Relaxed structures: I4/mcm RbN3(001) on Fd-3m Ge(100)

2 cells of RbN3(001) on 5 of Ge(100), with [110] along [01-3]; the film is strained by +1.1% and +1.1% in the plane and −0.4% along its normal. The learned potential PET-MAD placed the film on the substrate, for up to three pairs of terminations. DFT then relaxed up to 6 Å on each side of the interface, with the rest of the substrate held and the rest of the film rigid, and the same atoms of each slab alone.

The interface (80 Ge, 10 H, 60 N and 20 Rb atoms), relaxed in r2SCAN+rVV10:
170
Lattice="4.0008 8.0016 0 -8.0016 4.0008 0 0 0 56" pbc="T T F"
H -2.807 2.016 7.18
H -1.188 2.007 7.185
H -6.807 6.016 7.18
H -5.189 6.008 7.185
H -2.807 6.016 7.18
H -1.188 6.008 7.185
H 1.194 6.016 7.18
H 2.812 6.008 7.185
H -2.807 10.017 7.18
H -1.188 10.009 7.185
Ge -3.996 2.009 8.124
Ge 0.005 2.009 8.124
Ge -3.996 6.01 8.124
Ge 0.005 6.01 8.124
Ge -3.996 10.011 8.124
Ge 0.003 0.008 9.501
Ge -3.997 4.009 9.501
Ge 0.003 4.009 9.501
Ge -3.997 8.01 9.501
Ge 0.003 8.01 9.501
Ge -5.998 4.005 10.911
Ge -1.997 4.005 10.911
Ge 2.004 4.005 10.911
Ge -1.997 8.006 10.911
Ge 2.004 8.006 10.911
Ge -1.999 2.005 12.332
Ge -6 6.005 12.332
Ge -1.999 6.005 12.332
Ge 2.001 6.005 12.332
Ge -2 10.006 12.332
Ge -4.001 2 13.748
Ge 0 2 13.748
Ge -4.001 6.001 13.748
Ge 0 6.001 13.748
Ge -4.001 10.002 13.748
Ge 0 0 15.163
Ge -4.001 4.001 15.163
Ge 0 4.001 15.163
Ge -4.001 8.002 15.163
Ge 0 8.002 15.163
Ge -6.001 4.001 16.577
Ge -2 4.001 16.577
Ge 2 4.001 16.577
Ge -2 8.002 16.577
Ge 2 8.002 16.577
Ge -2 2 17.992
Ge -6.001 6.001 17.992
Ge -2 6.001 17.992
Ge 2 6.001 17.992
Ge -2 10.002 17.992
Ge -4.001 2 19.406
Ge 0 2 19.406
Ge -4.001 6.001 19.406
Ge 0 6.001 19.406
Ge -4.001 10.002 19.406
Ge 0 0 20.821
Ge -4.001 4.001 20.821
Ge 0 4.001 20.821
Ge -4.001 8.002 20.821
Ge 0 8.002 20.821
Ge -6.001 4.001 22.235
Ge -2 4.001 22.235
Ge 2 4.001 22.235
Ge -2 8.002 22.235
Ge 2 8.002 22.235
Ge -2 2 23.65
Ge -6.001 6.001 23.65
Ge -2 6.001 23.65
Ge 2 6.001 23.65
Ge -2 10.002 23.65
Ge -3.986 2.059 25.034
Ge -0.003 5.944 25.038
Ge -0.003 1.926 25.077
Ge -3.997 6.101 25.073
Ge -4.009 9.993 25.104
Ge 0.022 8.005 26.329
Ge -3.993 4.102 26.428
Ge 0.028 3.921 26.461
Ge -4.01 8.039 26.624
Ge -3.995 11.953 26.57
Ge -5.932 3.955 27.926
Ge -1.988 4.049 27.877
Ge 1.907 7.834 27.891
Ge -1.857 8.188 27.874
Ge 1.898 3.999 28.038
Ge -2.842 1.966 28.899
Ge -1.091 6.115 28.97
Ge -5.442 5.935 29.264
Ge 1.407 5.977 29.541
Ge -1.325 10.066 29.478
N 0.461 1.328 30.646
N -0.66 1.631 30.695
N -1.815 1.924 30.761
N -1.813 6.448 30.869
N -2.705 7.222 31.062
N -3.547 7.97 31.288
Rb -3.785 10.65 32.147
Rb 0.153 8.299 32.303
Rb -1.851 4.243 32.542
Rb -5.746 6.641 32.591
N 2.706 8.382 34.149
N -0.774 1.431 34.239
N -5.854 3.982 34.191
N -0.253 2.484 34.327
N -3.761 2.912 34.328
N -4.808 3.447 34.261
N 1.234 5.468 34.313
N 0.139 5.901 34.265
N -3.223 6.368 34.284
N -2.733 7.442 34.279
N -2.246 8.512 34.267
N 2.327 5.034 34.354
Rb 0.265 8.425 36.014
Rb -5.725 6.444 36.063
Rb -3.715 10.467 36.077
Rb -1.756 4.443 36.17
N 0.422 1.173 37.93
N -0.728 1.429 37.934
N -1.878 1.688 37.938
N -4.738 3.433 37.935
N 1.004 4.283 37.934
N -4.476 4.581 37.937
N 1.264 5.433 37.935
N 1.525 6.582 37.937
N -1.578 7.174 37.93
N -2.728 7.431 37.934
N -3.878 7.689 37.938
N -0.997 10.284 37.934
Rb -1.731 4.435 39.698
Rb -3.732 10.436 39.698
Rb -5.738 6.433 39.835
Rb 0.263 8.434 39.835
N -0.737 1.432 41.598
N -0.475 2.581 41.6
N -3.578 3.173 41.593
N -4.728 3.43 41.597
N -5.878 3.688 41.602
N 2.423 5.173 41.593
N 1.273 5.43 41.597
N 0.123 5.689 41.602
N -2.997 6.283 41.597
N -2.737 7.433 41.598
N 3.004 8.284 41.597
N -2.476 8.582 41.6
Rb -5.732 6.435 43.361
Rb 0.269 8.435 43.361
Rb -1.738 4.433 43.498
Rb -3.738 10.434 43.498
N -4.737 3.428 45.246
N 0.781 4.356 45.248
N 1.265 5.428 45.246
N -1.22 10.358 45.248
N 0.342 0.95 45.32
N -0.728 1.436 45.322
N -1.798 1.922 45.317
N -4.252 4.499 45.258
N 1.749 6.5 45.258
N -1.658 6.951 45.32
N -2.728 7.438 45.322
N -3.799 7.923 45.317
Rb -1.737 4.441 47.116
Rb -3.738 10.442 47.116
Rb -5.734 6.433 47.164
Rb 0.267 8.433 47.164
N -0.711 1.485 48.628
N -3.208 6.421 48.586
N -2.711 7.487 48.628
N 2.793 8.421 48.586
N -0.214 2.551 48.664
N -2.215 8.552 48.664

The strained slab of I4/mcm RbN3(001) alone (60 N and 20 Rb atoms), relaxed in r2SCAN+rVV10:
80
Lattice="4.0008 8.0016 0 -8.0016 4.0008 0 0 0 32" pbc="T T F"
N 0.383 0.952 7.151
N -0.68 1.457 7.151
N -1.744 1.962 7.155
N -1.616 6.956 7.15
N -2.68 7.458 7.151
N -3.745 7.96 7.155
Rb -1.692 4.461 8.572
Rb -5.691 6.464 8.62
Rb 0.312 8.466 8.62
Rb -3.693 10.46 8.572
N -0.691 1.458 10.434
N -0.197 2.526 10.434
N -3.187 6.391 10.437
N -2.692 7.46 10.434
N 2.815 8.391 10.437
N -2.196 8.528 10.434
N -3.62 2.97 10.477
N -4.692 3.459 10.482
N -5.763 3.949 10.479
N 2.381 4.969 10.477
N 1.31 5.46 10.482
N 0.239 5.95 10.479
Rb -1.693 4.457 12.335
Rb -5.693 6.459 12.255
Rb 0.308 8.46 12.255
Rb -3.693 10.459 12.335
N 0.46 1.194 14.17
N -0.69 1.451 14.174
N -1.84 1.71 14.179
N -4.7 3.454 14.176
N 1.041 4.305 14.174
N -4.439 4.603 14.178
N 1.301 5.455 14.176
N 1.563 6.603 14.178
N -1.54 7.195 14.17
N -2.691 7.452 14.174
N -3.84 7.711 14.179
N -0.959 10.306 14.174
Rb -1.694 4.456 15.938
Rb -3.694 10.458 15.938
Rb -5.701 6.455 16.075
Rb 0.3 8.455 16.075
N -0.699 1.454 17.839
N -0.438 2.603 17.841
N -3.541 3.195 17.834
N -4.691 3.452 17.838
N -5.841 3.71 17.842
N 2.46 5.195 17.834
N 1.31 5.452 17.838
N 0.16 5.71 17.842
N -2.959 6.305 17.837
N -2.7 7.455 17.839
N 3.042 8.306 17.837
N -2.438 8.604 17.841
Rb -5.695 6.457 19.602
Rb 0.307 8.457 19.602
Rb -1.7 4.455 19.738
Rb -3.7 10.456 19.738
N -4.699 3.45 21.487
N 0.818 4.378 21.488
N -4.215 4.521 21.499
N 1.302 5.45 21.487
N 1.786 6.521 21.499
N -1.182 10.38 21.488
N 0.379 0.971 21.561
N -0.69 1.458 21.562
N -1.761 1.944 21.558
N -1.621 6.973 21.561
N -2.691 7.459 21.562
N -3.761 7.945 21.558
Rb -1.7 4.462 23.357
Rb -5.697 6.455 23.405
Rb 0.305 8.455 23.405
Rb -3.7 10.463 23.357
N -3.171 6.443 24.827
N 2.831 8.443 24.827
N -0.673 1.507 24.868
N -0.177 2.573 24.905
N -2.674 7.508 24.868
N -2.177 8.574 24.905

The interface (80 Ge, 10 H, 60 N and 20 Rb atoms), relaxed in r2SCAN+rVV10:
170
Lattice="4.0008 8.0016 0 -8.0016 4.0008 0 0 0 56" pbc="T T F"
H -2.807 2.016 6.722
H -1.188 2.007 6.727
H -6.807 6.016 6.722
H -5.189 6.008 6.727
H -2.807 6.016 6.722
H -1.188 6.008 6.727
H 1.194 6.016 6.722
H 2.812 6.008 6.727
H -2.807 10.017 6.722
H -1.188 10.009 6.727
Ge -3.996 2.009 7.667
Ge 0.005 2.009 7.667
Ge -3.996 6.01 7.667
Ge 0.005 6.01 7.667
Ge -3.996 10.011 7.667
Ge 0.003 0.008 9.044
Ge -3.997 4.009 9.044
Ge 0.003 4.009 9.044
Ge -3.997 8.01 9.044
Ge 0.003 8.01 9.044
Ge -5.998 4.005 10.453
Ge -1.997 4.005 10.453
Ge 2.004 4.005 10.453
Ge -1.997 8.006 10.453
Ge 2.004 8.006 10.453
Ge -1.999 2.005 11.874
Ge -6 6.005 11.874
Ge -1.999 6.005 11.874
Ge 2.001 6.005 11.874
Ge -2 10.006 11.874
Ge -4.001 2 13.291
Ge 0 2 13.291
Ge -4.001 6.001 13.291
Ge 0 6.001 13.291
Ge -4.001 10.002 13.291
Ge 0 0 14.705
Ge -4.001 4.001 14.705
Ge 0 4.001 14.705
Ge -4.001 8.002 14.705
Ge 0 8.002 14.705
Ge -6.001 4.001 16.12
Ge -2 4.001 16.12
Ge 2 4.001 16.12
Ge -2 8.002 16.12
Ge 2 8.002 16.12
Ge -2 2 17.534
Ge -6.001 6.001 17.534
Ge -2 6.001 17.534
Ge 2 6.001 17.534
Ge -2 10.002 17.534
Ge -4.001 2 18.949
Ge 0 2 18.949
Ge -4.001 6.001 18.949
Ge 0 6.001 18.949
Ge -4.001 10.002 18.949
Ge 0 0 20.363
Ge -4.001 4.001 20.363
Ge 0 4.001 20.363
Ge -4.001 8.002 20.363
Ge 0 8.002 20.363
Ge -6.001 4.001 21.778
Ge -2 4.001 21.778
Ge 2 4.001 21.778
Ge -2 8.002 21.778
Ge 2 8.002 21.778
Ge -2 2 23.192
Ge -6.001 6.001 23.192
Ge -2 6.001 23.192
Ge 2 6.001 23.192
Ge -2 10.002 23.192
Ge -0.011 2.077 24.602
Ge -4.009 5.917 24.596
Ge 0.002 9.939 24.604
Ge -3.991 10.055 24.599
Ge -0.003 6.014 24.663
Ge -3.998 7.978 25.903
Ge -4.056 3.898 26.041
Ge -7.934 4.103 26.01
Ge -0.01 4.024 26.133
Ge -0.022 7.997 26.131
Ge -6.006 4.012 27.537
Ge -5.924 7.853 27.465
Ge -2.102 8.116 27.502
Ge 2.029 8.149 27.522
Ge -2.081 3.875 27.56
Ge -4.985 10.012 28.178
Ge -3.025 6.004 28.374
Ge -1.067 2.009 28.891
Ge -2.657 10.041 29.01
Ge -5.495 5.968 29.079
Rb -4.215 3.04 31.316
Rb 1.726 4.861 31.362
N -1.808 2.934 32.867
N -1.22 3.952 32.934
N 1.773 7.347 32.855
N 0.781 7.98 32.886
N -0.21 8.614 32.918
N -3.85 8.992 32.918
N -3.226 9.989 32.923
N -2.601 10.987 32.929
N -0.633 4.969 33
N -4.178 5.384 32.956
N -5.194 5.977 33.013
N -6.207 6.57 33.069
Rb -0.242 0.947 34.542
Rb -2.219 7.024 34.55
Rb -4.224 2.981 34.828
Rb 1.78 5.009 34.853
N -0.171 3.486 36.57
N -1.235 3.989 36.57
N -2.3 4.492 36.569
N -5.736 4.921 36.566
N -5.234 5.986 36.569
N 0.264 6.929 36.586
N -4.732 7.05 36.573
N 0.768 7.993 36.581
N 1.271 9.057 36.575
N -2.163 9.49 36.575
N -3.229 9.991 36.584
N -4.294 10.491 36.592
Rb -0.232 0.99 38.308
Rb -2.232 6.991 38.308
Rb -4.239 2.988 38.444
Rb 1.763 4.989 38.444
N -1.497 2.838 40.207
N -1.238 3.989 40.208
N -0.976 5.137 40.21
N -4.079 5.729 40.203
N -5.229 5.986 40.207
N -6.379 6.245 40.211
N 1.922 7.73 40.203
N 0.772 7.986 40.207
N -0.378 8.245 40.211
N -3.498 8.84 40.207
N -3.238 9.99 40.208
N -2.976 11.139 40.21
Rb -4.232 2.99 41.971
Rb 1.769 4.99 41.971
Rb -0.238 0.988 42.108
Rb -2.238 6.989 42.108
N -0.078 3.729 43.866
N -1.228 3.986 43.87
N -2.378 4.244 43.875
N -5.498 4.839 43.87
N -5.238 5.989 43.871
N 0.503 6.839 43.87
N -4.977 7.138 43.873
N 0.763 7.989 43.871
N 1.024 9.138 43.873
N -2.079 9.73 43.866
N -3.229 9.987 43.87
N -4.379 10.245 43.875
Rb -4.238 2.994 45.726
Rb 1.763 4.995 45.726
Rb -0.225 1.001 45.953
Rb -2.226 7.002 45.953
N -1.822 2.99 47.632
N -1.231 4.006 47.65
N -4.207 5.422 47.64
N 1.794 7.422 47.64
N -3.822 8.992 47.632
N -3.231 10.007 47.65
N -0.638 5.02 47.668
N -5.226 6.007 47.661
N -6.248 6.589 47.682
N 0.775 8.007 47.661
N -0.246 8.589 47.682
N -2.638 11.021 47.668
Rb -4.22 3.021 49.24
Rb 1.781 5.022 49.24

The strained slab of I4/mcm RbN3(001) alone (60 N and 20 Rb atoms), relaxed in r2SCAN+rVV10:
80
Lattice="4.0008 8.0016 0 -8.0016 4.0008 0 0 0 32" pbc="T T F"
Rb -4.241 3.004 7.08
Rb 1.759 5.005 7.081
N -1.86 2.991 8.644
N -1.246 3.995 8.636
N -0.633 4.999 8.625
N -4.243 5.384 8.642
N -5.248 5.997 8.632
N -6.253 6.609 8.619
N 1.757 7.384 8.645
N 0.752 7.997 8.633
N -0.252 8.61 8.618
N -3.86 8.993 8.644
N -3.247 9.997 8.635
N -2.633 11.001 8.622
Rb -0.242 0.991 10.299
Rb -2.243 6.993 10.299
Rb -4.25 2.989 10.584
Rb 1.752 4.989 10.584
N -0.182 3.482 12.297
N -1.247 3.985 12.298
N -2.311 4.489 12.298
N -5.752 4.922 12.302
N -5.247 5.986 12.297
N 0.25 6.923 12.302
N -4.744 7.05 12.293
N 0.754 7.987 12.297
N 1.258 9.051 12.292
N -2.182 9.483 12.297
N -3.247 9.986 12.298
N -4.311 10.49 12.299
Rb -0.247 0.984 14.063
Rb -2.247 6.985 14.063
Rb -4.254 2.983 14.2
Rb 1.747 4.983 14.2
N -1.513 2.833 15.962
N -1.253 3.983 15.963
N -0.991 5.132 15.966
N -4.094 5.724 15.958
N -5.245 5.981 15.962
N -6.394 6.239 15.967
N 1.907 7.724 15.958
N 0.757 7.981 15.962
N -0.393 8.24 15.967
N -3.513 8.834 15.962
N -3.253 9.984 15.963
N -2.992 11.133 15.966
Rb -4.248 2.985 17.726
Rb 1.753 4.985 17.726
Rb -0.253 0.983 17.863
Rb -2.254 6.984 17.863
N -0.094 3.723 19.621
N -1.244 3.98 19.625
N -2.394 4.239 19.63
N -5.513 4.833 19.625
N -5.254 5.984 19.627
N 0.488 6.834 19.625
N -4.992 7.132 19.629
N 0.748 7.984 19.627
N 1.009 9.133 19.629
N -2.094 9.725 19.621
N -3.244 9.982 19.625
N -4.394 10.24 19.63
Rb -4.254 2.989 21.481
Rb 1.748 4.989 21.481
Rb -0.241 0.995 21.708
Rb -2.241 6.996 21.708
N -1.837 2.985 23.388
N -1.246 4 23.405
N -0.653 5.015 23.423
N -4.223 5.417 23.395
N -5.242 6.001 23.416
N -6.263 6.584 23.438
N 1.779 7.417 23.395
N 0.759 8.002 23.416
N -0.262 8.584 23.438
N -3.838 8.986 23.388
N -3.246 10.001 23.405
N -2.653 11.016 23.423
Rb -4.235 3.016 24.995
Rb 1.766 5.016 24.995
